Relaxed structures: R-3c Fe2O3(10-11) on P42/mnm SnO2(100)

2 cells of Fe2O3(10-11) on 3 of SnO2(100), with [1-210] along [010]; the film is strained by +0.4% and −4.8% in the plane and +2.1% along its normal. The learned potential PET-MAD placed the film on the substrate, for up to three pairs of terminations. DFT then relaxed up to 6 Å on each side of the interface, with the rest of the substrate held and the rest of the film rigid, and the same atoms of each slab alone.

The interface (44 Fe, 114 O and 24 Sn atoms), relaxed in r2SCAN+rVV10:
182
Lattice="0 4.7519 0 -9.6145 0 0 0 0 56" pbc="T T F"
O -6.41 1.725 6.839
O -3.206 1.725 6.839
O -0.001 1.725 6.839
Sn -8.013 2.321 7.874
Sn -4.808 2.321 7.874
Sn -1.603 2.321 7.874
O -6.41 3.425 8.733
O -3.205 3.425 8.733
O 0 3.425 8.733
O -8.013 0.973 9.391
O -4.809 0.973 9.391
O -1.604 0.973 9.391
Sn -6.411 0.005 10.275
Sn -3.206 0.005 10.275
Sn -0.001 0.005 10.275
O -8.013 3.822 11.183
O -4.809 3.822 11.183
O -1.604 3.822 11.183
O -6.41 1.451 11.735
O -3.205 1.451 11.735
O 0 1.451 11.735
Sn -8.012 2.376 12.647
Sn -4.807 2.376 12.647
Sn -1.602 2.376 12.647
O -6.41 3.3 13.571
O -3.205 3.3 13.571
O 0 3.3 13.571
O -8.012 0.923 14.1
O -4.807 0.923 14.1
O -1.602 0.923 14.1
Sn -6.41 0 15.023
Sn -3.205 0 15.023
Sn 0 0 15.023
O -8.012 3.828 15.947
O -4.807 3.828 15.947
O -1.602 3.828 15.947
O -6.41 1.452 16.476
O -3.205 1.452 16.476
O 0 1.452 16.476
Sn -8.012 2.376 17.399
Sn -4.807 2.376 17.399
Sn -1.602 2.376 17.399
O -6.41 3.3 18.323
O -3.205 3.3 18.323
O 0 3.3 18.323
O -8.012 0.923 18.852
O -4.807 0.923 18.852
O -1.602 0.923 18.852
Sn -6.41 0 19.775
Sn -3.205 0 19.775
Sn 0 0 19.775
O -7.998 3.83 20.684
O -4.804 3.821 20.708
O -1.614 3.825 20.679
O -3.191 1.437 21.241
O -0.01 1.455 21.215
O -6.395 1.445 21.251
Sn -8.021 2.423 22.149
Sn -1.595 2.387 22.141
Sn -4.785 2.332 22.158
O -0.031 3.381 22.977
O -6.34 3.276 23.102
O -3.215 3.282 23.083
O -8.034 0.96 23.501
O -4.714 0.889 23.722
O -1.642 1.014 23.69
Sn -6.475 0.034 24.45
Sn -0.03 0.053 24.521
Sn -3.098 4.643 24.581
O -8.085 3.811 25.259
O -1.521 3.729 25.454
O -4.362 3.94 25.972
O -6.366 1.018 26.125
O -9.277 1.359 26.114
Fe -8.1 0.085 26.998
O -2.216 1.278 27.041
Fe -3.508 2.581 27.023
Fe -0.636 2.462 27.258
O -6.807 3.516 27.42
Fe -5.454 0.13 27.584
O -9.612 4.105 27.954
O -4.751 1.791 28.127
O -2.678 3.478 28.453
O -7.407 0.976 28.607
Fe -1.762 0.298 28.775
Fe -6.57 2.59 28.986
O -0.419 1.693 29.173
O -5.173 4.094 29.36
Fe -8.696 0.212 29.772
Fe -3.83 2.631 29.823
O -2.996 0.993 30.126
O -7.899 3.315 30.182
O -0.849 4.244 30.552
O -5.62 1.906 30.664
Fe -0.101 2.552 30.932
Fe -4.867 0.222 31.034
O -8.347 1.121 31.437
O -3.477 3.532 31.456
Fe -2.085 0.219 31.83
Fe -6.948 2.604 31.872
O -1.383 1.922 32.236
O -6.19 4.298 32.236
O -3.868 0.954 32.732
O -8.675 3.33 32.732
Fe -7.917 0.259 33.118
Fe -3.11 2.635 33.118
O -6.51 1.7 33.53
O -1.702 4.076 33.53
Fe -5.178 0.278 33.957
Fe -0.371 2.654 33.957
O -9.197 0.988 34.34
O -4.39 3.364 34.34
O -2.172 1.889 34.839
O -6.98 4.265 34.839
Fe -1.379 0.225 35.224
Fe -6.187 2.601 35.224
O -4.857 1.177 35.651
O -0.05 3.553 35.651
Fe -8.256 0.243 36.062
Fe -3.449 2.619 36.062
O -7.497 1.922 36.447
O -2.689 4.298 36.447
O -0.368 0.954 36.944
O -5.175 3.33 36.944
Fe -4.417 0.259 37.33
Fe -9.224 2.635 37.33
O -3.009 1.7 37.741
O -7.816 4.076 37.741
Fe -1.678 0.278 38.169
Fe -6.485 2.654 38.169
O -5.696 0.988 38.551
O -0.889 3.364 38.551
O -8.286 1.889 39.05
O -3.479 4.265 39.05
Fe -7.493 0.225 39.435
Fe -2.686 2.601 39.435
O -1.356 1.177 39.862
O -6.163 3.553 39.862
Fe -4.755 0.243 40.274
Fe -9.562 2.619 40.274
O -3.996 1.922 40.658
O -8.803 4.298 40.658
O -6.481 0.954 41.155
O -1.674 3.33 41.155
Fe -0.916 0.259 41.541
Fe -5.723 2.635 41.541
O -9.123 1.7 41.952
O -4.316 4.076 41.952
Fe -7.792 0.278 42.38
Fe -2.984 2.654 42.38
O -2.196 0.988 42.763
O -7.003 3.364 42.763
O -4.786 1.889 43.261
O -9.593 4.265 43.261
Fe -3.993 0.225 43.646
Fe -8.8 2.601 43.646
O -7.435 1.195 44.006
O -2.627 3.571 44.006
Fe -1.254 0.229 44.475
Fe -6.061 2.605 44.475
O -0.5 1.886 44.882
O -5.307 4.262 44.882
O -3.05 0.96 45.329
O -7.857 3.336 45.329
Fe -7.093 0.261 45.613
Fe -2.286 2.637 45.613
O -5.743 1.616 46.148
O -0.935 3.992 46.148
Fe -4.368 0.253 46.645
Fe -9.175 2.629 46.645
O -8.273 1.033 46.838
O -3.466 3.409 46.838
O -1.263 1.734 47.572
O -6.07 4.11 47.572
Fe -5.778 2.324 47.954
Fe -0.97 4.7 47.954
O -4.162 1.369 48.281
O -8.969 3.745 48.281
Fe -7.579 0.19 48.419
Fe -2.772 2.566 48.419
O -6.906 1.645 49.201
O -2.099 4.021 49.201

The strained slab of R-3c Fe2O3(10-11) alone (44 Fe and 66 O atoms), relaxed in r2SCAN+rVV10:
110
Lattice="0 4.7519 0 -9.6145 0 0 0 0 36" pbc="T T F"
O -8.912 1.666 6.565
O -4.104 4.042 6.565
Fe -8.226 0.184 7.267
Fe -3.418 2.56 7.267
O -2.036 1.349 7.418
O -6.843 3.725 7.418
Fe -0.448 2.358 7.767
Fe -5.255 4.734 7.767
O -4.872 1.772 8.184
O -0.065 4.148 8.184
O -7.5 1.053 8.841
O -2.693 3.429 8.841
Fe -1.814 0.264 9.07
Fe -6.622 2.64 9.07
O -0.424 1.678 9.576
O -5.231 4.054 9.576
Fe -8.7 0.233 10.076
Fe -3.892 2.609 10.076
O -3.085 0.959 10.389
O -7.892 3.335 10.389
O -5.674 1.881 10.844
O -0.867 4.257 10.844
Fe -4.923 0.208 11.262
Fe -0.116 2.584 11.262
O -8.351 1.141 11.71
O -3.544 3.517 11.71
Fe -2.145 0.219 12.082
Fe -6.952 2.595 12.082
O -1.434 1.923 12.485
O -6.241 4.299 12.485
O -3.92 0.954 12.982
O -8.727 3.33 12.982
Fe -7.968 0.259 13.368
Fe -3.161 2.635 13.368
O -6.561 1.701 13.779
O -1.754 4.077 13.779
Fe -5.23 0.278 14.207
Fe -0.422 2.654 14.207
O -9.248 0.988 14.59
O -4.441 3.364 14.59
O -2.224 1.889 15.088
O -7.031 4.265 15.088
Fe -1.431 0.225 15.473
Fe -6.238 2.601 15.473
O -4.908 1.177 15.9
O -0.101 3.553 15.9
Fe -8.307 0.243 16.312
Fe -3.5 2.619 16.312
O -7.548 1.923 16.697
O -2.741 4.299 16.697
O -0.419 0.954 17.193
O -5.226 3.33 17.193
Fe -4.468 0.259 17.579
Fe -9.275 2.635 17.579
O -3.06 1.701 17.99
O -7.868 4.077 17.99
Fe -1.729 0.278 18.418
Fe -6.536 2.654 18.418
O -5.747 0.988 18.801
O -0.94 3.364 18.801
O -8.338 1.889 19.299
O -3.53 4.265 19.299
Fe -7.545 0.225 19.684
Fe -2.737 2.601 19.684
O -1.408 1.177 20.111
O -6.215 3.553 20.111
Fe -4.806 0.243 20.523
Fe 0.001 2.619 20.523
O -4.047 1.923 20.908
O -8.855 4.299 20.908
O -6.533 0.954 21.404
O -1.726 3.33 21.404
Fe -0.967 0.259 21.79
Fe -5.775 2.635 21.79
O -9.174 1.701 22.201
O -4.367 4.077 22.201
Fe -7.843 0.278 22.629
Fe -3.036 2.654 22.629
O -2.247 0.988 23.012
O -7.054 3.364 23.012
O -4.837 1.889 23.511
O -0.03 4.265 23.511
Fe -4.044 0.225 23.895
Fe -8.851 2.601 23.895
O -7.486 1.195 24.256
O -2.679 3.571 24.256
Fe -1.305 0.229 24.724
Fe -6.113 2.605 24.724
O -0.551 1.886 25.132
O -5.358 4.262 25.132
O -3.102 0.961 25.578
O -7.909 3.337 25.578
Fe -7.144 0.262 25.862
Fe -2.337 2.638 25.862
O -5.794 1.616 26.397
O -0.987 3.992 26.397
Fe -4.419 0.253 26.895
Fe -9.226 2.629 26.895
O -8.324 1.033 27.087
O -3.517 3.409 27.087
O -1.314 1.734 27.822
O -6.121 4.11 27.822
Fe -5.829 2.324 28.204
Fe -1.022 4.7 28.204
O -4.213 1.37 28.53
O -9.02 3.746 28.53
Fe -7.63 0.19 28.668
Fe -2.823 2.566 28.668
O -6.957 1.645 29.451
O -2.15 4.021 29.451
